Relaxed structures: Im-3m Fe(110) on P21/c La2SiO5(100)

9 cells of Fe(110) on 1 of La2SiO5(100), with [1-12] along [001]; the film is strained by +1.1% and +0.3% in the plane and −0.8% along its normal. The learned potential PET-MAD placed the film on the substrate, for up to three pairs of terminations. DFT then relaxed up to 6 Å on each side of the interface, with the rest of the substrate held and the rest of the film rigid, and the same atoms of each slab alone.

The interface (Fe54La24O60Si12), relaxed in r2SCAN+rVV10:
150
Lattice="7.0117 0 0 0 7.5015 0 0 0 50.4" pbc="T T F"
O 3.188 2.057 6.947
O 5.381 4.184 6.907
La 3.077 4.416 6.926
La 6.583 6.833 6.924
O 1.875 7.061 6.905
O 6.694 1.685 6.957
Si 2.995 0.573 7.537
Si 6.502 3.172 7.542
O 0.812 4.177 7.574
O 4.316 7.069 7.574
O 2.751 0.82 9.18
O 6.256 2.931 9.185
O 3.131 4.634 9.177
O 6.638 6.611 9.176
La 0.793 4.695 10.06
La 4.298 6.557 10.059
La 0.518 1.007 10.303
La 4.025 2.742 10.307
O 5.261 0.927 11.188
O 1.755 2.817 11.19
O 5.526 4.762 11.258
O 2.02 6.491 11.257
O 0.614 0.531 12.77
O 4.12 3.22 12.77
Si 5.333 4.335 12.821
Si 1.827 6.917 12.821
O 3.093 0.281 13.399
O 6.598 3.47 13.399
La 5.428 1.155 13.616
La 1.922 2.596 13.616
O 1.589 5.646 13.776
O 5.095 5.607 13.776
O 0.286 1.856 15.407
O 3.792 1.895 15.407
La 6.964 4.905 15.566
La 3.458 6.347 15.566
O 2.288 4.032 15.784
O 5.793 7.221 15.784
Si 0.047 0.585 16.362
Si 3.553 3.166 16.362
O 4.766 4.281 16.413
O 1.26 6.971 16.413
O 6.862 0.994 17.938
O 3.356 2.757 17.938
O 0.116 4.699 17.994
O 3.622 6.553 17.994
La 4.862 4.686 18.887
La 1.357 6.566 18.887
La 4.567 0.935 19.09
La 1.062 2.816 19.09
O 2.303 0.948 19.982
O 5.808 2.802 19.982
O 2.568 4.744 20.038
O 6.074 6.508 20.038
O 4.664 0.531 21.564
O 1.158 3.22 21.564
Si 2.371 4.335 21.615
Si 5.877 6.917 21.615
O 0.131 0.281 22.193
O 3.637 3.47 22.193
La 2.466 1.155 22.41
La 5.972 2.596 22.41
O 2.132 5.607 22.57
O 5.638 5.646 22.57
O 0.83 1.895 24.2
O 4.335 1.856 24.2
La 4.002 4.905 24.36
La 0.496 6.347 24.36
O 6.337 4.032 24.578
O 2.831 7.221 24.578
Si 4.097 0.585 25.156
Si 0.591 3.166 25.156
O 1.804 4.281 25.207
O 5.31 6.971 25.207
O 3.899 0.985 26.731
O 0.398 2.781 26.745
O 4.135 4.687 26.779
O 0.679 6.523 26.796
La 1.88 4.688 27.716
La 5.376 6.544 27.66
La 1.641 0.9 27.911
La 5.117 2.823 27.864
O 6.348 0.907 28.679
O 2.886 2.783 28.66
O 3.176 6.463 28.908
O 6.503 5.003 29.134
O 5.141 3.125 30.33
O 1.822 0.48 30.419
O 0.635 3.125 30.533
Si 6.403 4.172 30.546
Si 2.975 6.795 30.52
La 6.513 0.959 31.016
La 2.871 2.833 31.066
O 4.295 7.474 31.204
O 2.554 5.407 31.271
O 6.256 5.012 31.943
Fe 2.289 5.399 33.267
Fe 4.597 7.181 33.409
Fe 6.953 3.659 33.564
Fe 4.631 4.563 33.584
Fe 6.974 6.24 33.553
Fe 2.23 0.463 33.671
Fe 6.93 1.205 33.805
Fe 4.628 2.097 33.781
Fe 2.298 2.933 33.843
Fe 3.448 6.249 35.506
Fe 1.134 4.584 35.558
Fe 5.791 5.41 35.586
Fe 1.097 7.045 35.612
Fe 5.737 0.372 35.653
Fe 3.434 1.232 35.676
Fe 1.102 2.064 35.706
Fe 5.819 2.924 35.674
Fe 3.502 3.777 35.666
Fe 2.265 0.394 37.641
Fe 6.982 3.748 37.642
Fe 4.644 4.58 37.644
Fe 2.295 5.411 37.601
Fe 6.951 6.231 37.625
Fe 4.598 7.057 37.634
Fe 6.942 1.225 37.665
Fe 4.625 2.069 37.659
Fe 2.298 2.914 37.661
Fe 5.79 0.404 39.646
Fe 3.453 1.237 39.646
Fe 1.116 2.071 39.646
Fe 5.79 2.904 39.646
Fe 3.453 3.737 39.646
Fe 1.116 4.571 39.646
Fe 5.79 5.404 39.646
Fe 3.453 6.238 39.646
Fe 1.116 7.072 39.646
Fe 2.284 0.404 41.65
Fe 6.959 1.237 41.65
Fe 4.622 2.071 41.65
Fe 2.284 2.904 41.65
Fe 6.959 3.737 41.65
Fe 4.622 4.571 41.65
Fe 2.284 5.404 41.65
Fe 6.959 6.238 41.65
Fe 4.622 7.072 41.65
Fe 5.79 0.404 43.653
Fe 3.453 1.237 43.653
Fe 1.116 2.071 43.653
Fe 5.79 2.904 43.653
Fe 3.453 3.737 43.653
Fe 1.116 4.571 43.653
Fe 5.79 5.404 43.653
Fe 3.453 6.238 43.653
Fe 1.116 7.072 43.653

The strained slab of Im-3m Fe(110) alone (Fe54), relaxed in r2SCAN+rVV10:
54
Lattice="7.0117 0 0 0 7.5015 0 0 0 23.04" pbc="T T F"
Fe 2.326 0.432 6.527
Fe 7.001 1.266 6.527
Fe 4.664 2.099 6.527
Fe 2.326 2.933 6.527
Fe 7.001 3.766 6.527
Fe 4.664 4.6 6.527
Fe 2.326 5.433 6.527
Fe 7.001 6.267 6.527
Fe 4.664 7.1 6.527
Fe 5.832 0.432 8.506
Fe 3.495 1.266 8.506
Fe 1.158 2.099 8.506
Fe 5.832 2.933 8.506
Fe 3.495 3.766 8.506
Fe 1.158 4.6 8.506
Fe 5.832 5.433 8.506
Fe 3.495 6.267 8.506
Fe 1.158 7.1 8.506
Fe 2.326 0.432 10.515
Fe 7.001 1.266 10.515
Fe 4.664 2.099 10.515
Fe 2.326 2.933 10.515
Fe 7.001 3.766 10.515
Fe 4.664 4.6 10.515
Fe 2.326 5.433 10.515
Fe 7.001 6.267 10.515
Fe 4.664 7.1 10.515
Fe 5.832 0.432 12.522
Fe 3.495 1.266 12.522
Fe 1.158 2.099 12.522
Fe 5.832 2.933 12.522
Fe 3.495 3.766 12.522
Fe 1.158 4.6 12.522
Fe 5.832 5.433 12.522
Fe 3.495 6.267 12.522
Fe 1.158 7.1 12.522
Fe 2.326 0.432 14.525
Fe 7.001 1.266 14.525
Fe 4.664 2.099 14.525
Fe 2.326 2.933 14.525
Fe 7.001 3.766 14.525
Fe 4.664 4.6 14.525
Fe 2.326 5.433 14.525
Fe 7.001 6.267 14.525
Fe 4.664 7.1 14.525
Fe 5.832 0.432 16.528
Fe 3.495 1.266 16.528
Fe 1.158 2.099 16.528
Fe 5.832 2.933 16.528
Fe 3.495 3.766 16.528
Fe 1.158 4.6 16.528
Fe 5.832 5.433 16.528
Fe 3.495 6.267 16.528
Fe 1.158 7.1 16.528
